Relaxed crystal structures

HgWS2 (R3m), relaxed in r2SCAN+rVV10:
{"group": "R3m", "cell": {"a": 3.177, "c": 27.814}, "sites": [["W", "3a", 0, 0, 0], ["S", "3a", 0, 0, 0.2771], ["S", "3a", 0, 0, 0.3895], ["Hg", "3a", 0, 0, 0.8321]]}

Bi8W7S14 (P3), relaxed in r2SCAN+rVV10:
{"group": "P3", "cell": {"a": 8.417, "c": 11.768}, "sites": [["W", "1a", 0, 0, 0], ["W", "3d", 0.1431, 0.4285, -0.0015], ["W", "3d", 0.7139, 0.1428, -0.0019], ["S", "1b", "1/3", "2/3", 0.1313], ["S", "3d", 0.1914, 0.239, 0.1319], ["S", "3d", 0.4759, 0.0959, 0.1303], ["S", "1b", "1/3", "2/3", 0.8654], ["S", "3d", 0.1901, 0.2369, 0.8669], ["S", "3d", 0.4756, 0.0947, 0.8653], ["Bi", "1a", 0, 0, 0.4266], ["Bi", "3d", 0.5176, -0.0014, 0.4238], ["Bi", "1c", "2/3", "1/3", 0.5716], ["Bi", "3d", 0.1497, 0.3358, 0.5736]]}

Ge3W4S11 (P-3), relaxed in r2SCAN+rVV10:
{"group": "P-3", "cell": {"a": 6.315, "c": 20.591}, "sites": [["W", "2d", "2/3", "1/3", 0.1521], ["W", "6g", 0.1666, 0.3331, 0.1519], ["S", "2d", "1/3", "2/3", 0.0758], ["S", "6g", 0.3335, 0.1667, 0.0759], ["S", "2d", "1/3", "2/3", 0.2275], ["S", "6g", 0.3334, 0.1667, 0.2282], ["S", "2c", 0, 0, 0.3922], ["S", "2d", "1/3", "2/3", 0.3937], ["S", "2d", "2/3", "1/3", 0.3921], ["Ge", "6g", 0.3334, 0.0012, 0.4517]]}

Sn3W4S11 (P3), relaxed in r2SCAN+rVV10:
{"group": "P3", "cell": {"a": 6.354, "c": 11.614}, "sites": [["W", "1c", "2/3", "1/3", 0], ["W", "3d", 0.1667, 0.3336, 0], ["S", "1b", "1/3", "2/3", 0.1347], ["S", "3d", 0.3332, 0.1674, 0.1342], ["S", "1b", "1/3", "2/3", 0.8652], ["S", "3d", 0.3333, 0.166, 0.8657], ["Sn", "3d", 0.3332, -0.0007, 0.4493], ["S", "3d", 0.6663, -0.0003, 0.576]]}

W7Te12S14 (P3), relaxed in r2SCAN+rVV10:
{"group": "P3", "cell": {"a": 8.382, "c": 13.7}, "sites": [["W", "1a", 0, 0, 0], ["W", "3d", 0.143, 0.4285, -0.0013], ["W", "3d", 0.714, 0.1427, -0.0018], ["S", "1b", "1/3", "2/3", 0.1132], ["S", "3d", 0.1915, 0.2391, 0.1135], ["S", "3d", 0.476, 0.096, 0.112], ["S", "1b", "1/3", "2/3", 0.8841], ["S", "3d", 0.1899, 0.2369, 0.8853], ["S", "3d", 0.4755, 0.0947, 0.8839], ["Te", "1b", "1/3", "2/3", 0.4986], ["Te", "3d", 0.8334, 0.6667, 0.4987], ["Te", "1a", 0, 0, 0.3659], ["Te", "3d", 0.5001, -0.001, 0.3662], ["Te", "1c", "2/3", "1/3", 0.6316], ["Te", "3d", 0.1664, 0.3342, 0.631]]}

W8Se9S16 (P-3), relaxed in r2SCAN+rVV10:
{"group": "P-3", "cell": {"a": 6.36, "c": 19.286}, "sites": [["W", "2d", "2/3", "1/3", 0.1616], ["W", "6g", 0.1662, 0.3335, 0.1618], ["S", "2d", "1/3", "2/3", 0.081], ["S", "6g", 0.3331, 0.1671, 0.0809], ["S", "2d", "1/3", "2/3", 0.2429], ["S", "6g", 0.3336, 0.168, 0.2425], ["Se", "1b", 0, 0, 0.5], ["Se", "2d", "1/3", "2/3", 0.4722], ["Se", "6g", 0.3008, -0.0236, 0.411]]}

Sn3W4S11 (P-3), relaxed in r2SCAN+rVV10:
{"group": "P-3", "cell": {"a": 6.361, "c": 22.679}, "sites": [["W", "2d", "2/3", "1/3", 0.1377], ["W", "6g", 0.1666, 0.3331, 0.1376], ["S", "2d", "1/3", "2/3", 0.0688], ["S", "6g", 0.3335, 0.1667, 0.0688], ["S", "2d", "1/3", "2/3", 0.206], ["S", "6g", 0.3333, 0.1666, 0.2065], ["S", "2c", 0, 0, 0.3528], ["S", "2d", "1/3", "2/3", 0.3583], ["S", "2d", "2/3", "1/3", 0.351], ["Sn", "6g", 0.3363, 0.0109, 0.4184]]}
